Relaxed point defects in Ag2MgGeO4 (I-4)

Each is one defect in a periodic cell, named by the atoms that it adds and removes. Nearby atoms may have rearranged, and its site needn't be the most stable one. Unless it was free, the lattice is the bulk crystal's, which may come from another functional.

One interstitial Fe atom (Ag16FeGe8Mg8O32, charge +3, atomic moments summing to 4.8 μB), loosely relaxed in r2SCAN:
65
Lattice="-10.1082 0 0 0 -10.1082 0 -5.0541 -5.0541 8.5989" pbc="T T T"
Mg -7.713 -7.564 0.04
Ag -5.135 -10.056 0.147
Mg -7.803 -2.416 0.137
Ag -5.17 -5.86 0.161
Fe -4.856 -3.274 0.503
O -3.245 -8.94 0.93
O -1.568 -6.231 0.976
O -3.184 -3.833 1.013
O -1.526 -1.169 1.081
O -8.482 -8.87 1.233
O -6.953 -6.158 1.159
O -6.808 -1.144 1.221
O -8.582 -3.781 1.262
Ge -2.46 -10.101 2.011
Ge -2.42 -5.121 2.039
Ge -7.604 -10.027 2.245
Ag -4.941 -7.808 2.179
Ge -7.71 -4.973 2.23
Ag -10.127 -7.52 2.258
Ag -10.157 -2.447 2.426
Ag -5.261 -2.337 2.825
O -3.752 -5.92 2.884
O -3.745 -10.894 2.979
O -6.366 -4.165 3.109
O -11.488 -9.287 3.152
O -6.394 -9.177 3.236
O -11.47 -4.289 3.168
O -8.744 -10.853 3.32
O -8.769 -5.849 3.333
Ag -2.434 -7.471 4.071
Mg -4.964 -5.097 4.15
Ag -2.462 -2.455 4.167
Mg -10.192 -10.086 4.341
Mg -4.922 -9.968 4.259
Ag -7.798 -12.63 4.394
Mg -10.206 -5.091 4.387
Ag -7.716 -7.63 4.51
O -5.743 -11.518 5.115
O -5.822 -6.421 5.265
O -4.106 -3.753 5.259
O -3.997 -8.699 5.374
O -10.984 -11.467 5.455
O -9.426 -8.79 5.575
O -11.068 -6.358 5.607
O -9.328 -3.811 5.554
Ag -7.47 -5.063 6.047
Ge -4.98 -12.677 6.247
Ag -7.45 -10.173 6.166
Ge -4.951 -7.548 6.326
Ge -10.124 -12.633 6.468
Ag -12.62 -10.1 6.516
Ge -10.247 -7.582 6.529
Ag -12.673 -4.895 6.704
O -6.25 -13.476 7.184
O -6.182 -8.456 7.231
O -13.985 -11.846 7.351
O -8.842 -11.725 7.363
O -14.008 -6.669 7.438
O -11.261 -13.354 7.622
O -11.32 -8.377 7.801
O -9.104 -7.034 7.842
Mg -7.45 -12.634 8.437
Ag -15.021 -10.069 8.399
Ag -5.025 -14.959 8.496
Mg -7.278 -7.536 8.487
